Relaxed structures: P4/mbm Mo3B2(100) on Fm-3m Cu(111)

3 cells of Mo3B2(100) on 10 of Cu(111), with [01-1] along [2-31]; the film is strained by +1.6% and −4.2% in the plane and +0.9% along its normal. The learned potential PET-MAD placed the film on the substrate, for up to three pairs of terminations. DFT then relaxed up to 6 Å on each side of the interface, with the rest of the substrate held and the rest of the film rigid, and the same atoms of each slab alone.

The interface (24 B, 60 Cu and 36 Mo atoms), relaxed in r2SCAN+rVV10:
120
Lattice="-1.262 6.5574 0 -7.5718 -4.3716 0 0 0 38.4" pbc="T T F"
Cu -7.571 -1.462 7.688
Cu -5.047 -1.462 7.688
Cu -6.309 0.724 7.688
Cu -3.785 0.724 7.688
Cu -1.261 0.724 7.688
Cu -7.571 2.909 7.688
Cu -5.047 2.909 7.688
Cu -2.523 2.909 7.688
Cu -3.785 5.095 7.688
Cu -1.261 5.095 7.688
Cu -7.572 -2.92 9.715
Cu -6.31 -0.734 9.715
Cu -3.786 -0.734 9.715
Cu -7.572 1.452 9.715
Cu -5.048 1.452 9.715
Cu -2.524 1.452 9.715
Cu -6.31 3.638 9.715
Cu -3.786 3.638 9.715
Cu -1.262 3.638 9.715
Cu -2.524 5.823 9.715
Cu -7.567 -4.369 11.748
Cu -6.305 -2.184 11.748
Cu -3.781 -2.184 11.748
Cu -7.567 0.002 11.748
Cu -5.043 0.002 11.748
Cu -2.519 0.002 11.748
Cu -6.305 2.188 11.748
Cu -3.781 2.188 11.748
Cu -1.257 2.188 11.748
Cu -2.519 4.374 11.748
Cu -2.507 -1.442 13.739
Cu -6.326 -3.607 13.849
Cu -5.056 -1.454 13.784
Cu -7.569 -1.428 13.789
Cu -3.82 0.778 13.809
Cu -1.275 0.779 13.778
Cu -2.53 2.956 13.766
Cu -1.227 5.138 13.777
Cu -6.302 0.773 13.863
Cu -5.083 2.92 13.852
Cu -3.727 -0.731 15.699
Cu -1.217 -0.667 15.727
Cu -6.293 -0.71 15.821
Cu -2.569 1.566 15.797
Cu -3.82 3.655 15.799
Cu -1.279 3.694 15.803
Cu -7.633 -2.83 15.901
Cu -7.556 1.537 15.928
Cu -5.081 -2.876 15.973
Cu -5.06 1.49 16.273
Cu -2.486 0.088 17.628
Cu -2.62 4.503 17.739
Cu -4.814 -0.579 17.762
Cu -7.573 -0.043 17.79
Cu -0.119 0.064 17.919
Cu -1.559 2.307 18.032
Cu -4.915 3.771 18.014
Cu -6.512 -2.246 18.075
Cu -6.596 2.108 18.501
Cu -3.987 1.579 18.693
B -4.976 -2.154 19.491
B -7.859 -1.412 19.526
B -3.292 3.566 19.466
Mo -3.004 -0.89 19.895
Mo -5.96 -0.101 19.94
Mo -1.31 4.966 19.941
Mo -6.822 -3.126 20.677
Mo -2.174 1.977 20.707
Mo -5.14 2.732 20.732
B -1.181 -0.021 21.095
B -4.113 0.717 21.088
B -7.064 1.458 21.117
Mo -4.784 -1.543 21.756
Mo -7.724 -0.829 21.777
Mo -3.093 4.264 21.75
B -0.806 1.284 22.415
B -3.753 2.012 22.415
B -6.714 2.756 22.42
Mo -2.754 -0.014 22.846
Mo -5.697 0.722 22.859
Mo -8.645 1.45 22.858
Mo -1.909 2.901 23.747
Mo -4.854 3.635 23.745
Mo -6.536 -2.194 23.751
B -4.603 -0.891 24.12
B -7.548 -0.163 24.125
B -2.922 4.933 24.119
Mo -0.995 0.647 24.812
Mo -3.939 1.376 24.812
Mo -6.884 2.104 24.812
B -4.973 -2.201 25.5
B -7.918 -1.473 25.5
B -3.29 3.627 25.5
Mo -3.032 -0.902 25.84
Mo -5.977 -0.174 25.84
Mo -1.35 4.926 25.84
Mo -6.818 -3.088 26.795
Mo -2.19 2.012 26.795
Mo -5.135 2.741 26.795
B -1.19 -0.015 27.118
B -4.134 0.713 27.118
B -7.079 1.442 27.118
Mo -4.778 -1.528 27.836
Mo -7.722 -0.799 27.836
Mo -3.095 4.301 27.836
B -0.784 1.392 28.581
B -3.729 2.12 28.581
B -6.674 2.849 28.581
Mo -2.737 0.063 28.883
Mo -5.682 0.792 28.883
Mo -8.626 1.52 28.883
Mo -6.528 -2.121 29.795
Mo -1.901 2.98 29.795
Mo -4.846 3.708 29.795
B -4.562 -0.806 30.088
B -7.507 -0.077 30.088
B -2.879 5.023 30.088
Mo -0.999 0.55 30.779
Mo -3.943 1.278 30.779
Mo -6.888 2.007 30.779

The strained slab of P4/mbm Mo3B2(100) alone (24 B and 36 Mo atoms), relaxed in r2SCAN+rVV10:
60
Lattice="-1.262 6.5574 0 -7.5718 -4.3716 0 0 0 25.6" pbc="T T F"
B -4.98 -2.114 7.189
B -7.924 -1.385 7.189
B -3.297 3.715 7.189
Mo -3.082 -0.948 7.528
Mo -6.027 -0.219 7.528
Mo -1.4 4.881 7.528
Mo -6.82 -3.055 8.263
Mo -2.193 2.046 8.264
Mo -5.138 2.774 8.263
B -1.194 0.031 8.618
B -4.138 0.76 8.618
B -7.083 1.488 8.618
Mo -4.797 -1.493 9.385
Mo -7.742 -0.764 9.385
Mo -3.115 4.336 9.385
B -0.831 1.327 9.978
B -3.776 2.056 9.978
B -6.72 2.785 9.978
Mo -2.762 0.051 10.427
Mo -5.707 0.78 10.427
Mo -8.651 1.508 10.427
Mo -6.565 -2.177 11.345
Mo -1.938 2.923 11.345
Mo -4.883 3.652 11.345
B -4.618 -0.852 11.707
B -7.563 -0.124 11.707
B -2.936 4.976 11.707
Mo -1.016 0.675 12.399
Mo -3.96 1.403 12.399
Mo -6.905 2.132 12.399
B -4.994 -2.174 13.087
B -7.938 -1.445 13.087
B -3.311 3.655 13.087
Mo -3.053 -0.875 13.427
Mo -5.998 -0.146 13.427
Mo -1.371 4.954 13.427
Mo -6.839 -3.06 14.382
Mo -2.211 2.04 14.382
Mo -5.156 2.768 14.382
B -1.211 0.012 14.705
B -4.155 0.741 14.705
B -7.1 1.47 14.705
Mo -4.799 -1.5 15.423
Mo -7.743 -0.771 15.423
Mo -3.116 4.329 15.423
B -0.806 1.419 16.168
B -3.75 2.148 16.168
B -6.695 2.877 16.168
Mo -2.758 0.091 16.47
Mo -5.703 0.819 16.47
Mo -8.647 1.548 16.47
Mo -6.549 -2.093 17.382
Mo -1.922 3.007 17.382
Mo -4.867 3.736 17.382
B -4.583 -0.778 17.675
B -7.528 -0.049 17.675
B -2.9 5.051 17.675
Mo -1.02 0.578 18.366
Mo -3.964 1.306 18.366
Mo -6.909 2.035 18.366

The interface (24 B, 60 Cu and 36 Mo atoms), relaxed in r2SCAN+rVV10:
120
Lattice="-1.262 6.5574 0 -7.5718 -4.3716 0 0 0 36" pbc="T T F"
Cu -7.571 -1.462 6.552
Cu -5.047 -1.462 6.552
Cu -6.309 0.724 6.552
Cu -3.785 0.724 6.552
Cu -1.261 0.724 6.552
Cu -7.571 2.909 6.552
Cu -5.047 2.909 6.552
Cu -2.523 2.909 6.552
Cu -3.785 5.095 6.552
Cu -1.261 5.095 6.552
Cu -7.572 -2.92 8.58
Cu -6.31 -0.734 8.58
Cu -3.786 -0.734 8.58
Cu -7.572 1.452 8.58
Cu -5.048 1.452 8.58
Cu -2.524 1.452 8.58
Cu -6.31 3.638 8.58
Cu -3.786 3.638 8.58
Cu -1.262 3.638 8.58
Cu -2.524 5.823 8.58
Cu -7.567 -4.369 10.612
Cu -6.305 -2.184 10.612
Cu -3.781 -2.184 10.612
Cu -7.567 0.002 10.612
Cu -5.043 0.002 10.612
Cu -2.519 0.002 10.612
Cu -6.305 2.188 10.612
Cu -3.781 2.188 10.612
Cu -1.257 2.188 10.612
Cu -2.519 4.374 10.612
Cu -7.576 -1.412 12.629
Cu -1.29 0.702 12.627
Cu -7.556 2.899 12.606
Cu -5.001 2.9 12.611
Cu -2.531 -1.455 12.723
Cu -5.051 -1.427 12.654
Cu -3.798 0.739 12.68
Cu -6.328 0.774 12.692
Cu -2.514 2.921 12.665
Cu -1.274 5.127 12.751
Cu -7.565 -2.937 14.486
Cu -6.213 3.577 14.527
Cu -6.335 -0.653 14.684
Cu -2.477 1.427 14.693
Cu -3.778 3.601 14.745
Cu -1.299 3.608 14.744
Cu -3.808 -0.669 14.757
Cu -5.055 1.435 14.778
Cu -1.304 -0.728 14.906
Cu -7.648 1.456 14.957
Cu -6.217 -2.373 16.304
Cu -3.85 -2.082 16.667
Cu -0.897 1.196 16.658
Cu -3.623 1.875 16.752
Cu -6.231 2.149 16.845
Cu -7.726 -0.625 16.865
Cu -2.636 4.249 16.856
Cu -5.262 -0.11 17.085
Cu -2.574 -0.181 17.695
Cu -8.449 1.495 17.73
Mo -6.377 -2.588 18.692
Mo -1.779 2.51 18.698
Mo -4.669 3.197 18.746
B -0.771 0.542 18.927
B -3.709 1.195 18.903
B -6.594 1.975 18.955
Mo -4.344 -1.03 19.489
Mo -7.258 -0.26 19.469
Mo -2.651 4.81 19.504
B -0.372 1.807 20.278
B -3.298 2.507 20.322
B -6.263 3.248 20.301
Mo -2.333 0.439 20.641
Mo -5.274 1.161 20.649
Mo -8.23 1.904 20.641
Mo -6.094 -1.68 21.54
Mo -1.453 3.423 21.532
Mo -4.41 4.135 21.545
B -4.157 -0.41 21.912
B -7.104 0.331 21.906
B -2.478 5.426 21.916
Mo -0.551 1.134 22.59
Mo -3.492 1.859 22.598
Mo -6.445 2.588 22.594
B -4.527 -1.716 23.264
B -7.468 -0.984 23.263
B -2.839 4.112 23.264
Mo -2.584 -0.4 23.657
Mo -5.524 0.334 23.661
Mo -8.472 1.064 23.662
Mo -6.372 -2.598 24.574
Mo -1.745 2.502 24.574
Mo -4.69 3.231 24.574
B -0.743 0.472 24.958
B -3.688 1.2 24.958
B -6.633 1.929 24.958
Mo -4.34 -1.05 25.587
Mo -7.285 -0.321 25.587
Mo -2.658 4.779 25.587
B -0.37 1.78 26.298
B -3.314 2.508 26.298
B -6.259 3.237 26.298
Mo -2.304 0.522 26.72
Mo -5.248 1.251 26.72
Mo -8.193 1.98 26.72
Mo -6.108 -1.738 27.537
Mo -1.481 3.362 27.537
Mo -4.426 4.091 27.537
B -4.152 -0.393 27.899
B -7.096 0.336 27.899
B -2.469 5.436 27.899
Mo -0.566 1.143 28.744
Mo -3.511 1.872 28.744
Mo -6.455 2.601 28.744
B -4.497 -1.664 29.146
B -7.441 -0.936 29.146
B -2.814 4.165 29.146
Mo -2.617 -0.518 29.501
Mo -5.562 0.211 29.501
Mo -8.506 0.939 29.501

The strained slab of P4/mbm Mo3B2(100) alone (24 B and 36 Mo atoms), relaxed in r2SCAN+rVV10:
60
Lattice="-1.262 6.5574 0 -7.5718 -4.3716 0 0 0 24" pbc="T T F"
Mo -6.39 -2.668 6.622
Mo -1.763 2.432 6.622
Mo -4.707 3.161 6.622
B -0.71 0.515 6.95
B -3.654 1.244 6.95
B -6.599 1.972 6.95
Mo -4.347 -1.016 7.344
Mo -7.291 -0.287 7.344
Mo -2.664 4.813 7.344
B -0.364 1.783 8.203
B -3.308 2.511 8.203
B -6.253 3.24 8.203
Mo -2.332 0.409 8.58
Mo -5.276 1.137 8.58
Mo -8.221 1.866 8.58
Mo -6.09 -1.674 9.377
Mo -1.463 3.426 9.377
Mo -4.407 4.154 9.377
B -4.151 -0.41 9.821
B -7.095 0.318 9.821
B -2.468 5.419 9.821
Mo -0.539 1.136 10.498
Mo -3.483 1.864 10.498
Mo -6.428 2.593 10.498
B -4.519 -1.721 11.141
B -7.463 -0.992 11.141
B -2.836 4.108 11.141
Mo -2.576 -0.406 11.558
Mo -5.521 0.323 11.558
Mo -8.465 1.052 11.558
Mo -6.361 -2.599 12.468
Mo -1.734 2.502 12.468
Mo -4.678 3.23 12.468
B -0.732 0.471 12.852
B -3.677 1.2 12.852
B -6.621 1.929 12.852
Mo -4.329 -1.05 13.481
Mo -7.273 -0.322 13.481
Mo -2.646 4.778 13.481
B -0.358 1.779 14.192
B -3.303 2.508 14.192
B -6.247 3.236 14.192
Mo -2.292 0.522 14.614
Mo -5.237 1.251 14.614
Mo -8.181 1.979 14.614
Mo -6.097 -1.738 15.431
Mo -1.47 3.362 15.431
Mo -4.414 4.091 15.431
B -4.14 -0.393 15.793
B -7.085 0.336 15.793
B -2.458 5.436 15.793
Mo -0.555 1.143 16.639
Mo -3.499 1.872 16.639
Mo -6.444 2.6 16.639
B -4.485 -1.665 17.04
B -7.43 -0.936 17.04
B -2.803 4.164 17.04
Mo -2.606 -0.518 17.395
Mo -5.55 0.21 17.395
Mo -8.495 0.939 17.395

The interface (24 B, 60 Cu and 36 Mo atoms), relaxed in r2SCAN+rVV10:
120
Lattice="-1.262 6.5574 0 -7.5718 -4.3716 0 0 0 38.4" pbc="T T F"
Cu -7.571 -1.462 7.614
Cu -5.047 -1.462 7.614
Cu -6.309 0.724 7.614
Cu -3.785 0.724 7.614
Cu -1.261 0.724 7.614
Cu -7.571 2.909 7.614
Cu -5.047 2.909 7.614
Cu -2.523 2.909 7.614
Cu -3.785 5.095 7.614
Cu -1.261 5.095 7.614
Cu -7.572 -2.92 9.641
Cu -6.31 -0.734 9.641
Cu -3.786 -0.734 9.641
Cu -7.572 1.452 9.641
Cu -5.048 1.452 9.641
Cu -2.524 1.452 9.641
Cu -6.31 3.638 9.641
Cu -3.786 3.638 9.641
Cu -1.262 3.638 9.641
Cu -2.524 5.823 9.641
Cu -7.567 -4.369 11.674
Cu -6.305 -2.184 11.674
Cu -3.781 -2.184 11.674
Cu -7.567 0.002 11.674
Cu -5.043 0.002 11.674
Cu -2.519 0.002 11.674
Cu -6.305 2.188 11.674
Cu -3.781 2.188 11.674
Cu -1.257 2.188 11.674
Cu -2.519 4.374 11.674
Cu -6.281 0.704 13.639
Cu -6.295 -3.577 13.686
Cu -2.569 -1.459 13.732
Cu -3.725 0.701 13.688
Cu -1.239 0.769 13.718
Cu -5.04 2.947 13.714
Cu -1.327 5.082 13.651
Cu -7.589 -1.407 13.826
Cu -5.069 -1.432 13.841
Cu -2.531 2.932 13.799
Cu -7.601 1.399 15.457
Cu -4.98 1.393 15.55
Cu -1.319 -0.723 15.661
Cu -7.526 -2.944 15.793
Cu -2.527 1.455 15.8
Cu -6.233 3.563 15.867
Cu -3.753 3.726 15.889
Cu -6.315 -0.758 16.049
Cu -3.842 -0.757 15.953
Cu -1.259 3.7 16.018
Cu -6.374 1.461 17.377
Cu -1.162 5.968 17.536
Cu -4.102 2.189 17.656
Cu -2.37 -0.256 17.846
Cu -1.27 1.999 17.801
Cu -6.222 -2.598 17.917
Cu -3.811 -2.194 18.297
Cu -7.46 -0.459 18.457
Cu -2.481 4.072 18.514
Cu -5.017 -0.128 18.797
Mo -6.151 2.188 19.647
Mo -0.227 0.578 19.665
Mo -3.027 1.434 19.689
B -3.649 -0.766 20.275
B -6.658 0.002 20.349
B -2.052 5.065 20.381
Mo -5.72 -2.118 20.691
Mo -1.09 2.964 20.743
Mo -4.048 3.658 20.749
Mo -1.917 0.078 21.648
Mo -4.847 0.828 21.589
Mo -7.805 1.546 21.626
B -7.534 -2.973 21.943
B -2.914 2.119 21.982
B -5.864 2.856 21.95
Mo -3.949 -1.458 22.611
Mo -6.874 -0.731 22.622
Mo -2.251 4.367 22.645
B -6.227 1.524 23.347
B -0.344 0.072 23.37
B -3.305 0.796 23.359
Mo -5.976 -3.001 23.699
Mo -1.345 2.101 23.712
Mo -4.295 2.835 23.712
Mo -2.206 -0.828 24.648
Mo -5.147 -0.1 24.636
Mo -8.087 0.634 24.642
B -4.133 -2.118 24.995
B -7.075 -1.392 24.995
B -2.448 3.709 25.003
Mo -0.161 0.723 25.689
Mo -3.105 1.451 25.689
Mo -6.05 2.18 25.689
B -3.752 -0.795 26.376
B -6.697 -0.067 26.376
B -2.069 5.034 26.376
Mo -5.704 -2.122 26.716
Mo -1.076 2.979 26.716
Mo -4.021 3.707 26.716
Mo -1.899 0.128 27.642
Mo -4.844 0.856 27.642
Mo -7.788 1.585 27.642
B -7.53 -2.953 28.111
B -2.903 2.147 28.111
B -5.848 2.876 28.111
Mo -3.937 -1.436 28.674
Mo -6.882 -0.707 28.674
Mo -2.255 4.393 28.674
B -0.345 0.079 29.418
B -3.289 0.807 29.418
B -6.234 1.536 29.418
Mo -5.967 -3 29.853
Mo -1.34 2.1 29.853
Mo -4.285 2.829 29.853
Mo -2.214 -0.861 30.548
Mo -5.159 -0.132 30.548
Mo -8.103 0.597 30.548
B -4.111 -2.035 30.849
B -7.055 -1.307 30.849
B -2.428 3.793 30.849

The strained slab of P4/mbm Mo3B2(100) alone (24 B and 36 Mo atoms), relaxed in r2SCAN+rVV10:
60
Lattice="-1.262 6.5574 0 -7.5718 -4.3716 0 0 0 25.6" pbc="T T F"
Mo -0.177 0.605 7.196
Mo -3.122 1.333 7.196
Mo -6.067 2.062 7.197
B -3.718 -0.771 7.928
B -6.662 -0.042 7.928
B -2.035 5.058 7.928
Mo -5.718 -2.127 8.238
Mo -1.091 2.973 8.238
Mo -4.035 3.702 8.238
Mo -1.907 0.086 9.109
Mo -4.851 0.814 9.109
Mo -7.796 1.543 9.109
B -7.538 -2.977 9.45
B -2.91 2.123 9.45
B -5.855 2.851 9.45
Mo -3.939 -1.474 10.161
Mo -6.883 -0.745 10.161
Mo -2.256 4.355 10.161
B -0.348 0.049 10.868
B -3.293 0.777 10.868
B -6.237 1.506 10.868
Mo -5.98 -3.027 11.211
Mo -1.352 2.073 11.211
Mo -4.297 2.802 11.211
Mo -2.198 -0.832 12.16
Mo -5.143 -0.104 12.16
Mo -8.087 0.625 12.16
B -4.129 -2.135 12.517
B -7.073 -1.406 12.517
B -2.446 3.694 12.517
Mo -0.159 0.716 13.207
Mo -3.103 1.444 13.207
Mo -6.048 2.173 13.207
B -3.75 -0.802 13.894
B -6.694 -0.074 13.894
B -2.067 5.027 13.894
Mo -5.702 -2.129 14.233
Mo -1.074 2.972 14.233
Mo -4.019 3.7 14.233
Mo -1.897 0.12 15.16
Mo -4.842 0.849 15.16
Mo -7.786 1.578 15.16
B -7.528 -2.96 15.628
B -2.901 2.14 15.628
B -5.846 2.869 15.628
Mo -3.935 -1.443 16.192
Mo -6.88 -0.714 16.192
Mo -2.253 4.386 16.192
B -0.343 0.072 16.936
B -3.287 0.8 16.936
B -6.232 1.529 16.936
Mo -5.965 -3.007 17.371
Mo -1.338 2.093 17.371
Mo -4.283 2.822 17.371
Mo -2.212 -0.868 18.066
Mo -5.157 -0.139 18.066
Mo -8.101 0.589 18.066
B -4.109 -2.043 18.366
B -7.053 -1.314 18.366
B -2.426 3.786 18.366
